Relaxed structures: amorphous SiO2/HfO2 with an oxide layer of 50% Eu and 50% Gd

Each slab has the added oxide between SiO2 below and HfO2 above. Learned potentials melted, quenched and relaxed it. DFT then relaxed only its middle, for up to 12 steps.

A slab (Eu4Gd4Hf24O108Si24), relaxed in r2SCAN:
164
Lattice="10.5 0 0 0 10.5 0 0 0 30" pbc="T T F"
O 2.996 5.014 5.455
O 5.246 6.572 5.795
O 5.366 3.873 5.856
Si 4.455 5.193 6.157
O 0.257 4.085 6.419
O 7.318 8.254 6.39
Si 1.819 4.564 6.522
O 7.016 1.911 6.594
O 10.146 8.079 6.744
Si 5.887 7.631 6.88
O 3.101 0.407 6.976
O 2.465 3.141 7.043
Si 5.922 2.995 7.115
O 4.772 8.794 7.133
O 1.563 6.036 7.186
Si 8.675 8.676 7.228
O 8.685 10.321 7.277
Si 8.118 1.306 7.628
Si 0.922 7.451 7.625
O 2.119 8.527 7.562
Si 3.167 1.871 7.724
O 9.255 2.443 7.739
Si 3.418 9.474 7.709
O 4.248 5.209 7.815
O 4.739 2.2 7.872
Si 10.026 3.853 7.872
O 6.521 4.073 8.207
O 9.201 5.213 8.273
O 6.17 6.789 8.253
Si 5.619 5.339 8.726
O 8.483 7.932 8.653
O 7.323 1.287 9.043
O 0.644 3.569 9.026
O 0.328 7.123 9.118
O 2.486 1.594 9.179
Si 9.276 6.598 9.172
O 3.622 9.763 9.311
Si 1.205 2.469 10.015
Si 3.395 0.461 10.342
O 5.392 5.193 10.273
O 0.066 1.434 10.442
O 8.841 6.498 10.699
O 4.642 1.287 10.771
Eu 6.704 0.675 11.006
O 1.978 3.052 11.29
O 2.427 0.066 11.552
Si 9.989 0.994 11.928
Si 5.53 5.33 11.877
O 9.695 9.95 11.939
O 6.716 9.106 12.046
O 8.526 1.754 12.137
O 5.299 6.893 12.178
O 7.037 4.866 12.338
Gd 8.907 7.95 12.293
O 4.429 4.425 12.583
O 0.361 4.513 12.685
Si 1.295 3.215 12.784
Si 5.562 8.317 12.88
O 4.148 9.107 12.868
O 0.464 1.793 13
O 6.18 2.051 12.965
O 0.389 7.32 13.023
Si 2.984 10.21 13.092
Si 7.668 1.901 13.588
Si 0.183 5.84 13.621
O 8.999 5.869 13.744
O 3.586 1.008 13.812
Hf 4.419 2.826 13.755
Si 7.709 4.875 13.823
O 2.316 3.287 14.002
O 1.768 9.82 14.042
O 8.095 3.334 14.283
O 7.824 0.6 14.44
O 6.078 8.005 14.393
O 6.578 5.459 14.781
O 1.179 5.808 14.885
Gd 1.186 8.163 15.359
Gd 1.477 1.31 15.528
O 4.486 3.42 15.514
Si 5.987 6.796 15.522
O 9.58 8.29 15.627
O 9.886 1.567 15.832
Gd 2.906 4.822 16.087
O 4.522 6.487 16.103
O 9.286 4.787 16.236
Eu 8.531 10.163 16.322
Hf 8.845 3.018 16.707
O 7.036 7.129 16.713
O 1.683 3.079 16.908
O 1.26 10.007 16.863
Eu 9.248 6.673 17.215
O 6.584 10.082 17.224
O 1.398 6.943 17.275
O 7.035 2.764 17.376
O 9.396 0.531 18.403
O 2.646 5.007 18.513
O 9.609 3.076 18.555
Si 1.553 6.252 18.702
Eu 5.969 6.781 18.679
O 10.009 8.35 18.724
O 4.52 8.535 18.747
Hf 1.135 3.326 18.797
Hf 0.628 10.063 18.75
O 4.555 1.363 18.874
O 5.226 4.656 18.913
O 0.224 5.319 18.966
Hf 5.862 10.118 18.966
O 1.458 1.402 19.136
Hf 6.111 2.826 19.117
O 8.088 6.206 19.211
O 7.066 1.048 19.807
O 7.048 8.634 19.769
O 2.111 7.02 19.985
Hf 8.943 1.581 20.133
O 2.189 9.875 20.143
O 7.671 3.434 20.238
Hf 9.114 4.845 20.329
Hf 3.212 1.277 20.366
O 2.443 3.251 20.373
Hf 3.825 4.739 20.36
Hf 8.885 8.287 20.362
Hf 3.509 8.408 20.438
O 4.695 6.613 20.807
O 9.829 10.155 20.768
O 4.859 3.076 20.893
O 10.222 3.144 20.875
O 4.644 10.163 20.886
O 9.874 6.645 20.989
O 3.576 1.401 22.498
O 8.827 1.401 22.487
O 3.577 4.88 22.497
O 8.828 4.879 22.489
O 3.59 8.39 22.493
O 8.841 8.39 22.484
O 0.857 1.392 22.694
O 6.105 1.392 22.693
O 0.857 4.885 22.694
O 6.106 4.885 22.693
O 0.868 8.388 22.684
O 6.116 8.389 22.681
Hf 4.989 3.139 22.984
Hf 10.241 3.138 22.977
Hf 5.001 6.638 22.975
Hf 10.253 6.636 22.971
Hf 5 10.139 22.977
Hf 10.253 10.139 22.969
Hf 2.331 1.389 24.085
Hf 7.584 1.39 24.076
Hf 2.332 4.885 24.084
Hf 7.584 4.885 24.077
Hf 2.339 8.387 24.078
Hf 7.59 8.388 24.069
O 3.635 6.637 24.448
O 8.885 6.637 24.439
O 3.635 10.141 24.449
O 8.886 10.141 24.438
O 1.183 3.138 24.507
O 3.627 3.14 24.466
O 6.436 3.139 24.506
O 8.877 3.139 24.456
O 1.194 6.641 24.502
O 6.445 6.643 24.497
O 1.193 10.135 24.5
O 6.446 10.136 24.499

A slab (Eu4Gd4Hf24O108Si24), relaxed in r2SCAN:
164
Lattice="10.5 0 0 0 10.5 0 0 0 30" pbc="T T F"
O 10.183 8.895 5.5
O 0.717 1.18 5.723
O 10.373 3.712 5.849
O 9.416 6.224 5.771
O 7.665 4.291 6.12
O 4.187 0.811 6.218
Si 0.645 10.102 6.195
O 5.076 3.48 6.263
Si 9.2 7.764 6.266
O 7.568 8.087 6.319
O 2.51 2.918 6.399
Si 9.216 4.729 6.424
O 2.205 9.547 6.351
Si 0.905 2.618 6.525
O 4.89 8.663 6.673
Si 3.995 2.358 6.792
O 5.842 6.102 6.83
Si 6.223 4.49 6.868
Si 3.746 9.859 6.891
Si 6.169 7.696 7.128
O 10.27 10.38 7.528
O 9.73 7.758 7.8
O 0.59 2.769 8.145
O 9.373 4.705 8.055
O 4.166 2.169 8.412
O 6.368 3.982 8.396
Si 9.988 9.17 8.542
O 3.679 10.112 8.511
O 6.127 0.39 8.693
O 6.428 7.874 8.752
Si 10.389 3.931 9.067
Si 4.596 0.791 9.174
O 0.977 9.071 9.162
O 8.571 9.499 9.219
O 0.886 4.929 9.809
Si 7.248 10.256 9.809
Si 6.292 4.574 9.941
O 9.529 3.11 10.193
O 4.731 4.739 10.346
Si 6.168 7.562 10.278
O 6.946 6.083 10.421
O 7.87 0.995 10.636
Si 1.424 8.534 10.626
O 4.761 1.202 10.714
O 7.025 3.474 10.826
O 6.681 9.031 10.822
O 4.706 7.268 10.885
Si 8.285 2.5 11.046
O 0.522 7.229 10.988
Si 1.069 5.693 11.214
O 2.618 5.771 11.539
Si 4.239 5.807 11.497
O 2.465 9.1 11.559
O 2.715 1.259 12.06
Si 4.311 1.179 12.29
O 0.247 4.956 12.4
O 8.592 2.459 12.64
O 4.934 10.269 12.736
O 0.286 0.565 12.948
O 4.774 5.43 12.941
Si 1.663 1.271 13.256
O 7.654 4.827 13.411
O 7.525 9.641 13.402
O 4.652 2.231 13.509
Eu 7.569 6.945 13.529
O 1.583 2.904 13.62
O 5.646 7.88 13.749
Si 5.944 9.488 13.698
Si 0.627 4.228 13.83
Si 8.277 3.473 13.888
Gd 3.685 4.221 14.372
Eu 9.466 10.135 14.359
O 2.424 0.579 14.54
O 9.768 3.784 14.585
O 1.629 5.197 14.625
O 9.208 7.923 14.76
O 7.484 2.695 15.08
O 3.12 8.393 15.09
O 5.593 9.881 15.234
Si 2.441 9.791 15.532
O 7.057 6.611 15.8
Gd 5.007 1.349 15.999
Gd 5.123 7.758 16.049
O 0.923 9.334 15.958
O 9.852 0.992 16.123
O 3.871 5.86 16.182
Eu 1.823 6.905 16.189
O 3.819 3.255 16.394
O 10.31 6.155 16.621
Hf 8.708 7.273 16.564
O 3.424 10.363 16.713
Hf 8.409 2.044 16.759
O 6.972 0.767 16.876
O 8.497 8.886 17.741
Hf 3.923 4.61 17.875
Gd 0.121 10.028 18.044
O 8.6 3.559 18.153
O 2.188 8.415 18.203
O 5.656 3.485 18.318
O 2.115 5.71 18.312
O 5.329 8.78 18.258
O 5.148 0.822 18.538
Eu 10.479 4.979 18.501
O 5.422 6.023 18.459
O 8.528 6.25 18.509
O 1.879 0.741 18.589
O 8.794 0.902 18.569
Hf 6.971 10.162 18.66
Hf 3.532 9.998 18.771
Hf 7.053 4.794 18.971
O 3.386 3.253 19.479
O 0.029 8.513 19.72
O 0.202 3.193 19.75
Hf 1.985 7.27 19.903
Hf 5.273 2.228 19.97
Hf 5.302 7.426 19.987
Hf 1.824 2.029 20.069
Hf 8.932 2.183 20.073
Hf 8.854 7.556 20.066
O 7.141 8.623 20.069
O 3.611 8.617 20.256
O 6.988 0.838 20.384
O 7.152 3.361 20.351
O 0.103 6.109 20.429
O 3.605 0.866 20.518
O 3.63 6.14 20.484
O 7.018 6.099 20.536
O 0.036 0.864 20.561
O 1.831 2.02 22.12
O 5.331 2.017 22.121
O 8.837 2.022 22.122
O 1.83 7.269 22.119
O 5.334 7.266 22.117
O 8.842 7.271 22.12
O 1.828 4.742 22.317
O 5.33 4.739 22.314
O 8.831 4.742 22.314
O 1.833 9.992 22.32
O 5.331 9.989 22.314
O 8.834 9.992 22.319
Hf 0.083 0.607 22.607
Hf 3.581 0.605 22.605
Hf 7.081 0.604 22.606
Hf 0.08 5.859 22.603
Hf 3.579 5.854 22.599
Hf 7.08 5.854 22.601
Hf 1.827 3.269 23.706
Hf 5.328 3.268 23.705
Hf 8.831 3.271 23.706
Hf 1.832 8.518 23.706
Hf 5.331 8.516 23.703
Hf 8.834 8.52 23.708
O 0.081 1.977 24.079
O 3.579 1.972 24.079
O 7.077 1.973 24.077
O 0.077 4.42 24.132
O 3.58 4.414 24.127
O 7.079 4.415 24.128
O 0.081 7.225 24.079
O 3.582 7.221 24.072
O 7.082 7.223 24.072
O 0.083 9.668 24.136
O 3.583 9.662 24.131
O 7.08 9.664 24.131

A slab (Eu4Gd4Hf24O108Si24), relaxed in r2SCAN:
164
Lattice="10.5 0 0 0 10.5 0 0 0 29" pbc="T T F"
O 1.71 0.561 5.06
O 2.025 3.406 5.188
O 9.518 6.581 5.44
O 8.828 3.955 5.499
O 2.77 6.049 5.45
O 10.242 9.147 5.534
O 4.935 7.755 5.563
O 2.35 8.626 5.568
Si 1.447 2 5.781
O 10.325 1.927 5.904
Si 1.227 9.735 5.904
O 7.623 1.511 6.009
Si 3.375 7.465 6.019
O 7.717 8.217 6.115
Si 2.111 4.739 6.164
Si 9.323 7.994 6.222
Si 8.882 2.516 6.276
Si 9.522 5.212 6.283
Si 6.15 8.318 6.535
O 5.924 9.937 6.627
O 0.576 4.932 6.662
Si 6.875 0.625 7.175
O 2.175 1.933 7.239
O 3.033 4.495 7.46
O 1.116 10.161 7.493
O 3.365 7.484 7.644
O 8.635 5.38 7.65
O 9.944 7.774 7.729
O 8.842 2.826 7.874
O 5.944 7.46 7.915
O 8.086 10.448 8.02
O 5.98 1.523 8.167
Si 1.67 0.915 8.391
Si 8.258 4.146 8.626
Si 4.543 7.228 8.733
O 6.67 3.954 8.849
Si 3.428 4.448 9.016
Si 9.261 0.283 9.123
O 0.163 1.206 9.085
Si 5.8 2.654 9.317
O 4.276 3.13 9.341
Si 9.637 7.795 9.328
O 4.316 5.761 9.357
O 2.79 0.671 9.476
O 8.292 7.042 9.837
O 9.606 9.36 9.762
O 4.671 8.327 9.928
O 2.158 4.406 10.046
O 8.832 4.465 10.119
O 0.378 7.148 10.116
O 8.513 1.164 10.253
O 1.981 9.067 10.697
O 6.209 2.067 10.776
Si 8.136 5.809 10.911
Si 2.577 0.043 10.996
O 6.548 9.946 11.147
Si 7.228 0.901 11.293
Si 1.249 7.795 11.34
Si 5.131 9.079 11.326
O 6.691 5.55 11.476
Si 2.197 4.944 11.585
O 2.285 6.555 11.645
O 4.047 10.286 11.626
O 1.576 1.02 11.763
Gd 10.217 2.084 11.791
O 9.197 6.147 12.114
O 0.755 4.39 12.309
O 3.362 4.391 12.528
O 5.219 8.021 12.509
O 8.142 1.189 12.595
O 0.534 8.21 12.699
O 8.841 3.791 13.126
Si 9.858 5.03 13.052
Gd 5.203 5.937 13.056
O 10.395 1.951 13.948
Hf 8.194 2.252 14.423
O 6.352 1.759 14.467
O 10.333 5.661 14.465
O 3.373 6.197 14.523
Eu 2.221 4.248 14.674
Gd 0.483 7.971 14.791
O 6.346 5.585 15.027
O 4.132 3.616 15.531
O 2.479 1.048 15.615
Hf 0.537 1.441 15.719
Eu 4.663 1.484 15.74
O 0.343 9.907 15.715
O 2.515 8.211 15.882
O 8.897 1.135 16.036
O 8.207 3.57 16.018
Si 3.141 6.743 16.026
O 8.958 8.117 15.963
Eu 8.434 5.914 16.053
O 0.899 3.349 16.308
Hf 5.441 4.725 16.613
O 2.049 5.658 16.607
O 4.454 6.559 16.969
O 5.979 2.641 17.197
Hf 9.349 9.629 17.207
Eu 2.167 9.894 17.338
Hf 8.103 2.357 17.644
O 0.33 0.793 17.827
O 7.057 5.432 17.751
O 10.027 5.97 17.802
O 7.683 0.32 18.024
Hf 0.901 4.468 17.976
O 0.472 8.611 18.001
O 4.124 0.848 18.128
O 4.415 4.327 18.483
O 9.685 3.208 18.557
O 3.231 8.632 18.829
Hf 5.067 2.536 19
O 8.736 8.593 19.024
O 1.719 3.204 19.205
Gd 3.921 6.561 19.24
O 7.005 3.152 19.339
Hf 10.471 7.222 19.322
Hf 0.478 1.732 19.638
O 1.684 6.123 19.565
Hf 7.411 5.075 19.669
O 5.75 8.938 19.719
Hf 7.484 9.902 19.803
Hf 4.114 10.072 19.797
O 2.165 0.589 20.133
O 9.17 0.767 20.203
O 5.694 0.934 20.203
O 5.791 5.951 20.227
O 9.088 5.997 20.209
O 0.414 2.268 21.79
O 3.92 2.264 21.796
O 7.42 2.271 21.801
O 0.419 7.514 21.786
O 3.929 7.512 21.791
O 7.435 7.519 21.795
O 0.424 4.986 21.988
O 3.925 4.985 21.992
O 7.424 4.992 21.998
O 0.422 10.24 21.98
O 3.927 10.237 21.983
O 7.425 10.241 21.99
Hf 2.173 0.852 22.269
Hf 5.675 0.855 22.282
Hf 9.173 0.859 22.275
Hf 2.174 6.098 22.273
Hf 5.675 6.103 22.28
Hf 9.177 6.107 22.277
Hf 0.42 3.515 23.379
Hf 3.921 3.514 23.383
Hf 7.422 3.521 23.388
Hf 0.425 8.768 23.37
Hf 3.926 8.766 23.374
Hf 7.43 8.769 23.38
O 2.165 2.218 23.744
O 2.174 7.471 23.739
O 5.668 2.221 23.757
O 9.173 2.226 23.753
O 2.172 4.662 23.807
O 5.669 4.664 23.812
O 9.174 4.669 23.808
O 5.68 7.472 23.75
O 9.185 7.475 23.752
O 2.176 9.912 23.794
O 5.675 9.912 23.804
O 9.178 9.919 23.802

A slab (Eu4Gd4Hf24O108Si24), relaxed in r2SCAN:
164
Lattice="10.5 0 0 0 10.5 0 0 0 29" pbc="T T F"
O 8.546 9.016 5.187
O 9.991 1.163 5.384
O 8.214 6.169 5.417
O 1.482 3.083 5.812
O 9.409 3.753 5.829
Si 9.007 10.452 5.938
O 6.736 4.058 6.013
Si 7.879 7.685 5.95
O 2.165 5.665 6.096
O 6.249 7.796 6.106
O 7.59 0.715 6.155
Si 10.462 2.546 6.173
Si 8.198 4.75 6.259
O 4.088 3.887 6.433
O 3.49 7.952 6.399
Si 2.477 4.132 6.58
O 5.176 10.099 6.622
Si 4.969 8.501 6.843
Si 2.273 7.023 6.994
O 0.841 7.789 7.043
Si 5.566 3.624 7.061
Si 6.334 0.602 7.174
O 9.816 9.944 7.263
O 5.664 2.043 7.374
O 8.616 7.689 7.388
O 10.492 2.224 7.755
Si 10.016 8.405 7.764
O 8.33 4.993 7.876
O 2.137 4.033 8.165
O 4.992 8.235 8.432
O 6.987 0.029 8.539
O 5.89 4.426 8.46
O 2.608 6.528 8.519
Si 0.943 3.07 8.866
Si 7.31 4.896 9.14
O 10.304 8.459 9.33
O 6.736 6.413 9.487
O 1.664 1.914 9.687
O 0.11 4.126 9.822
Si 5.488 7.41 9.82
Si 2.873 5.918 9.977
Si 7.058 10.396 10.142
O 7.865 3.938 10.312
O 9.284 6.442 10.442
O 4.061 6.901 10.432
O 7.965 9.047 10.361
O 3.498 4.477 10.48
Si 9.282 8.098 10.516
O 7.749 1.248 10.737
Si 0.029 5.416 10.82
O 1.484 6.143 10.78
O 5.57 10.221 10.755
O 5.646 2.844 10.901
Si 1.786 1.322 11.197
Si 7.237 2.707 11.231
O 0.872 10.465 11.29
O 3.335 0.89 11.379
O 5.952 7.804 11.398
Si 4.65 3.965 11.522
O 5.672 5.232 11.932
Si 4.553 0.051 12.019
O 9.895 8.45 11.954
O 1.199 2.355 12.232
O 10.26 5.118 12.398
Si 5.4 6.762 12.526
Si 0.117 9.8 12.541
O 7.62 2.984 12.788
O 3.93 9.28 12.84
O 4.082 3.368 12.893
O 5.458 0.837 13.091
O 9.463 0.119 13.313
O 3.957 6.665 13.294
O 1.171 9.265 13.65
Eu 10.258 2.498 13.849
Eu 7.729 5.043 13.781
O 6.45 6.944 13.785
Si 10.448 5.863 13.932
Hf 2.742 8.201 14.003
O 9.285 6.976 14.077
O 1.477 6.371 14.158
Hf 5.505 2.346 14.394
Gd 3.112 4.661 14.438
Eu 8.25 8.904 14.432
O 5.641 4.388 14.745
O 9.808 4.587 14.711
O 1.706 3.167 14.822
O 6.823 1.314 15.44
O 4.075 1.686 15.56
O 3.298 8.748 15.81
O 10.193 1.661 15.856
Hf 5.81 6.382 15.864
O 6.416 8.378 15.922
O 7.559 5.475 15.981
Gd 5.2 10.272 16.232
O 3.928 5.666 16.333
O 8.774 9.598 16.39
Eu 1.83 1.8 16.5
Gd 8.431 1.381 17.086
O 1.571 6.881 17.664
O 1.406 10.259 17.673
O 7.162 3.34 17.833
O 1.911 3.615 17.822
O 6.403 6.662 17.837
Hf 8.058 5.186 17.94
O 8.994 6.964 17.875
Hf 7.91 8.63 17.894
Hf 2.634 8.65 17.852
O 6.76 10.427 17.901
Hf 2.929 5.408 18.119
O 4.248 9.803 18.207
O 10.048 1.728 18.735
O 3.864 7.23 18.707
O 9.786 4.67 18.821
O 4.702 1.806 18.998
O 4.626 4.838 19.149
O 9.455 9.195 19.077
Hf 0.473 0.005 19.413
Hf 5.947 3.232 19.4
Hf 0.685 3.326 19.4
Gd 0.112 6.922 19.369
Hf 5.591 0.108 19.516
Hf 5.506 6.694 19.62
O 7.1 5.193 19.832
O 6.602 8.548 19.766
O 1.69 8.728 19.774
O 1.753 1.612 19.911
O 7.053 1.576 19.933
O 1.766 5.163 19.859
O 3.639 3.379 21.432
O 8.889 3.381 21.439
O 3.641 6.878 21.431
O 8.892 6.877 21.438
O 3.64 10.375 21.431
O 8.893 10.378 21.439
O 1.111 3.382 21.628
O 6.364 3.384 21.631
O 1.114 6.881 21.629
O 6.365 6.884 21.632
O 1.113 10.383 21.63
O 6.365 10.385 21.63
Hf 2.227 1.633 21.915
Hf 7.479 1.633 21.922
Hf 2.228 5.132 21.916
Hf 7.48 5.133 21.924
Hf 2.229 8.632 21.916
Hf 7.481 8.633 21.923
Hf 4.892 3.382 23.017
Hf 10.145 3.382 23.022
Hf 4.892 6.882 23.017
Hf 10.144 6.881 23.021
Hf 4.892 10.381 23.016
Hf 10.145 10.382 23.023
O 0.79 1.633 23.443
O 3.597 1.63 23.386
O 6.038 1.632 23.444
O 8.849 1.633 23.395
O 0.792 5.131 23.442
O 3.599 5.133 23.387
O 6.039 5.132 23.445
O 8.85 5.134 23.398
O 0.791 8.633 23.442
O 3.599 8.63 23.389
O 6.039 8.634 23.444
O 8.851 8.629 23.396

A slab (Eu4Gd4Hf24O108Si24), relaxed in r2SCAN:
164
Lattice="10.5 0 0 0 10.5 0 0 0 30" pbc="T T F"
O 1.194 2.421 5.478
O 9.444 0.815 5.838
O 3.773 2.955 5.903
O 1.853 4.984 5.861
O 1.628 7.661 5.956
O 5.391 8.342 6.112
O 7.312 9.922 6.137
Si 2.246 3.444 6.196
O 3.962 6.274 6.182
O 5.031 0.62 6.252
Si 0.433 1.247 6.3
O 1.341 10.381 6.257
O 9.752 8.802 6.426
Si 2.404 6.354 6.551
O 6.418 5.698 6.683
Si 0.856 8.887 6.694
Si 5.823 9.786 6.726
Si 8.786 10.09 6.689
Si 4.861 2.137 6.81
O 6.269 3.005 6.822
Si 5.295 6.881 6.826
Si 6.443 4.4 7.675
O 0.125 1.775 7.803
O 2.088 3.343 7.795
O 2.34 6.485 8.18
O 1.108 8.76 8.292
O 8.699 10.322 8.305
O 4.353 1.982 8.361
O 5.27 7.155 8.427
O 5.719 9.681 8.354
O 5.158 4.375 8.671
O 7.704 4.504 8.706
Si 0.986 2.712 8.783
Si 1.553 7.498 9.193
Si 5.941 8.342 9.283
O 0.121 3.906 9.43
Si 4.495 3.145 9.512
O 7.517 8.341 9.62
O 0.264 6.667 9.675
Si 8.256 9.801 9.728
O 1.563 1.625 9.85
Si 7.84 4.516 10.34
O 7.257 0.405 10.361
Si 0.119 5.228 10.389
O 2.574 7.751 10.436
O 5.523 2.469 10.536
O 3.3 3.729 10.472
O 9.56 9.604 10.629
O 5.102 8.544 10.668
O 7.985 2.969 10.833
Si 6.881 1.816 11.032
O 9.131 5.248 10.976
O 6.617 5.361 10.963
Si 1.977 1.224 11.378
O 1.293 5.111 11.502
Si 3.847 7.831 11.474
O 3.487 0.814 11.619
Si 2.382 3.956 11.829
O 1.065 0.009 12.024
O 4.523 6.423 11.996
Si 9.991 10.06 12.102
O 1.599 2.589 12.191
Si 5.959 5.743 12.4
O 9.141 0.831 12.6
O 6.629 1.438 12.601
O 3.44 8.677 12.779
O 5.72 4.208 13.07
O 9.977 8.839 13.134
Eu 4.765 0.091 13.208
O 3.157 4.354 13.192
O 6.899 6.479 13.489
Si 7.929 1.148 13.657
Si 4.424 3.7 13.969
O 4.218 2.131 14.282
Eu 1.503 9.257 14.258
O 8.182 2.513 14.424
O 7.459 10.255 14.359
Gd 8.415 8.175 14.786
Gd 7.314 4.447 15.055
O 3.802 10.005 15.125
O 1.003 0.67 15.223
O 4.828 4.441 15.369
O 10.444 8.477 15.662
Gd 2.864 1.342 16.144
O 8.181 6.328 16.112
O 2.796 6.677 16.597
Eu 4.069 8.531 16.835
O 7.406 3.534 16.922
Eu 10.176 10.3 16.883
O 7.838 8.909 17.047
O 2.7 3.519 17.071
Hf 4.009 5.136 17.082
O 5.485 6.664 17.125
O 2.183 9.868 17.191
Hf 7.356 6.982 17.775
O 8.715 0.911 18.308
Gd 1.33 6.824 18.265
O 5.315 4.384 18.495
O 5.482 9.053 18.484
O 3.254 1.367 18.594
O 0.429 4.727 18.598
O 0.752 1.453 18.665
Hf 7.04 3.304 18.739
O 0.241 8.86 18.654
O 6.114 1.443 18.809
Hf 1.908 3.24 18.946
Hf 7.235 10.136 18.908
O 2.975 5.347 19.021
O 8.057 5.405 19.038
O 2.942 8.236 19.127
Hf 2.005 10.219 19.165
O 7.952 8.119 19.458
Hf 9.738 1.43 20.108
O 8.579 3.074 20.065
Hf 9.684 4.831 20.133
Hf 4.584 1.477 20.184
Hf 4.599 8.603 20.244
Hf 4.496 4.846 20.278
Hf 9.649 8.618 20.318
O 3.293 3.156 20.396
O 0.1 6.732 20.513
O 8.527 10.338 20.526
O 5.338 6.716 20.621
O 3.411 10.295 20.578
O 0.535 3.204 20.678
O 5.816 3.268 20.724
O 5.896 10.198 20.709
O 0.58 10.257 20.73
O 9.842 4.986 22.349
O 4.591 8.484 22.349
O 9.842 8.486 22.348
O 4.593 1.483 22.352
O 9.843 1.484 22.35
O 4.592 4.986 22.35
O 1.871 1.477 22.546
O 7.12 1.479 22.547
O 1.87 4.976 22.546
O 7.121 4.976 22.548
O 1.87 8.477 22.546
O 7.12 8.477 22.545
Hf 0.758 3.227 22.834
Hf 6.008 3.229 22.835
Hf 0.758 6.728 22.832
Hf 6.008 6.727 22.834
Hf 0.757 10.227 22.835
Hf 6.007 10.227 22.834
Hf 3.343 1.476 23.936
Hf 8.594 1.478 23.936
Hf 3.343 4.977 23.935
Hf 8.594 4.977 23.934
Hf 3.344 8.476 23.934
Hf 8.593 8.477 23.935
O 4.638 3.231 24.307
O 9.889 3.233 24.304
O 4.638 6.732 24.307
O 9.889 6.732 24.305
O 4.639 10.229 24.306
O 9.889 10.232 24.308
O 2.197 3.226 24.36
O 7.448 3.227 24.363
O 2.198 6.726 24.358
O 7.449 6.727 24.36
O 2.198 10.226 24.36
O 7.448 10.227 24.359

A slab (Eu4Gd4Hf24O108Si24), relaxed in r2SCAN:
164
Lattice="10.5 0 0 0 10.5 0 0 0 29" pbc="T T F"
O 4.05 3.231 5.292
O 6.595 4.036 5.365
O 1.349 4.02 5.545
O 7.47 6.649 5.555
O 6.12 1.372 5.702
O 5.039 7.69 5.71
O 3.249 5.728 5.775
Si 5.555 2.891 5.877
O 6.96 9.418 5.912
Si 2.902 4.169 6.025
O 9.084 4.483 5.963
Si 7.578 5.099 6.129
Si 6.583 7.89 6.192
O 8.576 0.774 6.383
Si 0.034 3.964 6.529
Si 3.808 7.034 6.539
Si 7.029 0.372 6.638
O 2.605 8.134 6.649
O 0.008 2.388 6.917
O 0.534 10.145 6.881
Si 9.966 0.881 7.194
O 5.448 2.96 7.483
Si 1.488 8.949 7.535
O 2.979 3.756 7.616
O 0.316 5.029 7.721
O 6.995 5.216 7.665
O 6.71 7.757 7.816
O 4.504 6.445 7.913
O 0.514 7.755 8.091
O 6.599 0.377 8.262
Si 4.164 3.02 8.44
Si 6.077 6.374 8.383
O 2.411 9.719 8.62
O 9.461 0.794 8.723
Si 0.559 6.25 8.732
O 3.743 1.508 8.849
O 2.162 6.02 9.027
Si 7.824 1.067 9.275
O 7.34 2.654 9.46
Si 2.831 0.391 9.635
O 4.008 3.987 9.78
O 6.563 5.541 9.866
O 9.199 4.167 10.043
O 10.321 6.352 10.147
Si 7.544 4.136 10.215
Si 2.848 5.097 10.155
O 1.445 0.917 10.35
O 7.733 0.337 10.721
O 3.764 10.358 10.845
O 1.489 4.425 10.894
Si 10.367 4.922 10.919
O 3.607 6.115 11.159
O 7.399 3.925 11.842
O 5.611 1.348 11.9
Si 1.325 1.162 11.966
Si 6.946 0.424 12.156
Si 4.115 0.752 12.182
O 2.119 8.228 12.187
O 2.828 1.832 12.287
O 0.241 2.281 12.382
O 9.946 4.886 12.437
Si 3.186 7.038 12.433
O 6.532 9.468 12.772
O 1.053 10.398 12.921
Hf 9.006 3.156 13.055
O 4.625 7.496 13.105
O 7.906 1.214 13.225
Si 1.273 8.858 13.492
O 4.167 10.431 13.508
Gd 6.092 4.93 13.637
O 2.53 6.107 13.564
Eu 1.847 3.934 13.688
Si 5.896 8.363 13.833
O 4.215 3.824 13.912
O 10.398 8.16 13.89
O 6.942 7.109 13.965
O 7.715 3.543 14.522
O 10.203 3.812 14.691
O 2.248 8.847 14.823
O 2.565 2.138 15.297
Eu 8.812 7.575 15.301
O 5.18 8.67 15.311
O 7.684 9.53 15.339
Hf 7.5 0.955 15.386
Gd 3.563 0.128 15.549
Eu 3.499 6.95 15.5
O 5.351 5.264 15.699
O 5.711 1.903 15.826
Si 8.947 3.751 15.846
O 2.497 4.973 15.784
O 9.101 1.97 15.864
Hf 3.953 3.553 15.89
O 8.302 5.315 16.019
Gd 0.655 1.78 17.175
O 9.975 3.813 17.23
O 10.207 7.316 17.306
Hf 6.576 5.404 17.352
O 7.568 7.222 17.432
O 10.027 10.316 17.413
O 4.747 0.304 17.508
O 7.401 0.456 17.526
O 7.479 3.471 17.488
O 2.37 7.417 17.455
O 2.16 10.458 17.457
O 2.291 3.337 17.589
Eu 1.067 5.38 17.62
Gd 6.143 8.931 17.62
O 4.922 3.788 17.82
O 4.98 6.724 17.852
Hf 0.832 8.896 17.943
Hf 6.049 1.945 18.02
Hf 3.453 0.141 19.103
Hf 8.802 0.137 19.062
O 9.872 1.906 19.054
Hf 8.827 3.65 19.081
Hf 8.83 7.15 19.068
Hf 3.548 7.283 19.12
Hf 3.385 3.4 19.19
O 9.923 5.411 19.27
O 4.62 8.95 19.263
O 7.344 5.373 19.393
O 9.981 8.835 19.437
O 4.668 1.825 19.472
O 2.544 5.378 19.455
O 7.472 8.938 19.494
O 2.156 1.792 19.616
O 7.392 1.922 19.601
O 2.127 8.879 19.576
O 3.328 0.131 21.213
O 8.576 0.131 21.206
O 3.325 3.627 21.214
O 8.575 3.628 21.208
O 3.323 7.125 21.207
O 8.572 7.127 21.202
O 0.798 0.13 21.407
O 6.045 0.126 21.404
O 0.795 3.628 21.407
O 6.044 3.625 21.406
O 0.791 7.128 21.396
O 6.043 7.127 21.396
Hf 1.912 1.88 21.698
Hf 7.16 1.877 21.691
Hf 1.909 5.379 21.691
Hf 7.159 5.377 21.685
Hf 1.909 8.877 21.689
Hf 7.159 8.876 21.683
Hf 4.573 0.124 22.798
Hf 9.822 0.127 22.794
Hf 4.573 3.626 22.799
Hf 9.82 3.628 22.796
Hf 4.572 7.125 22.791
Hf 9.82 7.127 22.788
O 0.466 1.878 23.221
O 3.274 1.88 23.177
O 5.717 1.874 23.217
O 8.523 1.879 23.168
O 0.464 5.38 23.215
O 3.273 5.38 23.169
O 5.717 5.378 23.213
O 8.522 5.383 23.164
O 0.467 8.874 23.213
O 3.275 8.876 23.163
O 5.718 8.873 23.213
O 8.524 8.878 23.159
